Relaxed crystal structures

AuNbSbTe4 (R3m), relaxed in r2SCAN+rVV10:
{"group": "R3m", "cell": {"a": 3.87, "c": 45.317}, "sites": [["Au", "3a", 0, 0, 0], ["Nb", "3a", 0, 0, 0.1413], ["Sb", "3a", 0, 0, 0.6289], ["Te", "3a", 0, 0, 0.2525], ["Te", "3a", 0, 0, 0.3683], ["Te", "3a", 0, 0, 0.7695], ["Te", "3a", 0, 0, 0.8471]]}

AuNbSbTe4 (Cmc21), relaxed in r2SCAN+rVV10:
{"group": "Cmc2_1", "cell": {"a": 3.74, "b": 13.55, "c": 15.917}, "sites": [["Au", "4a", 0, -0.0035, 0], ["Nb", "4a", 0, 0.5134, 0.2536], ["Te", "4a", 0, 0.1711, 0.2388], ["Te", "4a", 0, 0.9067, 0.1547], ["Te", "4a", 0, 0.899, 0.3479], ["Sb", "4a", 0, 0.61, 0.088], ["Te", "4a", 0, 0.6199, 0.4147]]}

AuNbSbTe4 (Cmc21), relaxed in r2SCAN+rVV10:
{"group": "Cmc2_1", "cell": {"a": 3.759, "b": 13.947, "c": 15.998}, "sites": [["Au", "4a", 0, -0.0125, 0], ["Nb", "4a", 0, 0.5037, 0.2521], ["Te", "4a", 0, 0.1582, 0.2454], ["Sb", "4a", 0, 0.8847, 0.1625], ["Te", "4a", 0, 0.8875, 0.3398], ["Te", "4a", 0, 0.5875, 0.0881], ["Te", "4a", 0, 0.6093, 0.4106]]}

AuNbSbTe4 (P21/c), relaxed in r2SCAN+rVV10:
{"group": "P2_1/c", "cell": {"a": 7.043, "b": 15.91, "c": 7.483, "beta": 105.29}, "sites": [["Au", "4e", 0, 0.0002, 0.2537], ["Nb", "4e", 0.0194, 0.2516, 0.005], ["Sb", "4e", 0.217, 0.0876, 0.0535], ["Te", "4e", 0.235, 0.0879, 0.5583], ["Te", "4e", 0.3355, 0.2497, 0.3334], ["Te", "4e", 0.7992, 0.1532, 0.1961], ["Te", "4e", 0.8017, 0.1533, 0.7052]]}

AuNbSbTe4 (C2/m), relaxed in r2SCAN+rVV10:
{"group": "C2/m", "cell": {"a": 13.614, "b": 3.744, "c": 15.962, "beta": 90.38}, "sites": [["Au", "2a", 0, 0, 0], ["Au", "2c", 0, 0, 0.5], ["Nb", "4i", 0.5075, 0, 0.2537], ["Te", "4i", 0.1651, 0, 0.2466], ["Te", "4i", 0.9032, 0, 0.1541], ["Te", "4i", 0.8915, 0, 0.3442], ["Sb", "4i", 0.6103, 0, 0.0912], ["Te", "4i", 0.6091, 0, 0.4154]]}

AuNbSbTe4 (P3), relaxed in r2SCAN+rVV10:
{"group": "P3", "cell": {"a": 10.963, "c": 17.573}, "sites": [["Te", "1a", 0, 0, 0], ["Sb", "3d", 0.1335, 0.4638, 0.0115], ["Te", "3d", 0.8658, 0.5465, -0.0048], ["Au", "1b", "1/3", "2/3", 0.1059], ["Au", "3d", 0.4812, 0.0938, 0.1049], ["Sb", "3d", 0.2016, 0.2498, 0.1018], ["Au", "1c", "2/3", "1/3", 0.889], ["Sb", "3d", 0.7991, 0.7522, 0.8915], ["Au", "3d", 0.5266, 0.9046, 0.9043], ["Te", "1c", "2/3", "1/3", 0.1842], ["Te", "3d", 0.8077, 0.7495, 0.1906], ["Te", "3d", 0.5177, 0.8907, 0.1999], ["Te", "1b", "1/3", "2/3", 0.832], ["Te", "3d", 0.4791, 0.0989, 0.7992], ["Te", "3d", 0.1996, 0.2511, 0.8088], ["Au", "1a", 0, 0, 0.2741], ["Nb", "1a", 0, 0, 0.5034], ["Nb", "1b", "1/3", "2/3", 0.5003], ["Nb", "1c", "2/3", "1/3", 0.5059], ["Nb", "3d", 0.305, 0.0012, 0.5034], ["Nb", "3d", 0.6985, 0.0031, 0.5047], ["Te", "3d", 0.1131, 0.2221, 0.39], ["Te", "3d", 0.4504, 0.9004, 0.4091], ["Te", "3d", 0.7781, 0.5559, 0.3983], ["Te", "3d", 0.8891, 0.7836, 0.6181], ["Te", "3d", 0.5507, 0.1005, 0.598], ["Te", "3d", 0.2211, 0.4426, 0.6079]]}

AuNbSbTe4 (Cmcm), relaxed in r2SCAN+rVV10:
{"group": "Cmcm", "cell": {"a": 3.778, "b": 14.122, "c": 15.458}, "sites": [["Au", "4a", 0, 0, 0], ["Nb", "4c", 0, 0.4898, 0.25], ["Sb", "4c", 0, 0.1526, 0.25], ["Te", "8f", 0, 0.8888, 0.1478], ["Te", "8f", 0, 0.6065, 0.0975]]}

AuNbSbTe4 (Pnma), relaxed in r2SCAN+rVV10:
{"group": "Pnma", "cell": {"a": 15.953, "b": 3.74, "c": 13.428}, "sites": [["Au", "4c", 0.0151, 0.25, 0.2439], ["Nb", "4c", 0.2698, 0.75, 0.2607], ["Te", "4c", 0.2551, 0.25, 0.4196], ["Te", "4c", 0.17, 0.25, 0.1547], ["Te", "4c", 0.3653, 0.25, 0.1457], ["Sb", "4c", 0.1044, 0.75, 0.3568], ["Te", "4c", 0.4287, 0.75, 0.3722]]}

AuNbSbTe4 (Cc), relaxed in r2SCAN+rVV10:
{"group": "Cc", "cell": {"a": 35.891, "b": 6.617, "c": 6.967, "beta": 96.38}, "sites": [["Nb", "4a", 0.0962, 0.0005, 0.346], ["Nb", "4a", 0.8795, 0.0001, 0.508], ["Te", "4a", 0.1599, 0.8755, 0.1151], ["Te", "4a", 0.1199, 0.327, 0.1058], ["Te", "4a", 0.0349, 0.0978, 0.059], ["Te", "4a", 0.0628, 0.7029, 0.0748], ["Te", "4a", 0.8158, 0.1244, 0.7043], ["Te", "4a", 0.8558, 0.6729, 0.7407], ["Te", "4a", 0.9408, 0.9021, 0.7918], ["Te", "4a", 0.9129, 0.297, 0.775], ["Au", "4a", 0.1962, 0.7641, 0.5911], ["Sb", "4a", 0.2142, 0.3995, 0.4616], ["Sb", "4a", 0.2615, 0.1005, -0.0113], ["Au", "4a", 0.2795, 0.7359, 0.1388]]}

AuNbSbTe4 (Amm2), relaxed in r2SCAN+rVV10:
{"group": "Amm2", "cell": {"a": 15.917, "b": 3.747, "c": 13.529}, "sites": [["Au", "4c", 0.25, 0, 0], ["Nb", "2a", 0, 0, 0.5073], ["Te", "2a", 0, 0, 0.1655], ["Te", "4c", 0.0984, 0, 0.9003], ["Sb", "4c", 0.1621, 0, 0.6114], ["Nb", "2b", 0.5, 0, 0.4877], ["Te", "2b", 0.5, 0, 0.8297], ["Te", "4c", 0.4045, 0, 0.1008], ["Te", "4c", 0.3379, 0, 0.3853]]}

AuNbSbTe4 (Pnma), relaxed in r2SCAN+rVV10:
{"group": "Pnma", "cell": {"a": 9.256, "b": 3.803, "c": 22.543}, "sites": [["Au", "4c", 0.2196, 0.25, 0.1965], ["Nb", "4c", 0.1656, 0.25, 0.0692], ["Sb", "4c", 0.0559, 0.25, 0.689], ["Te", "4c", 0.1, 0.25, 0.5656], ["Te", "4c", 0.1824, 0.25, 0.3173], ["Te", "4c", 0.3632, 0.25, 0.4735], ["Te", "4c", 0.4731, 0.25, 0.6461]]}
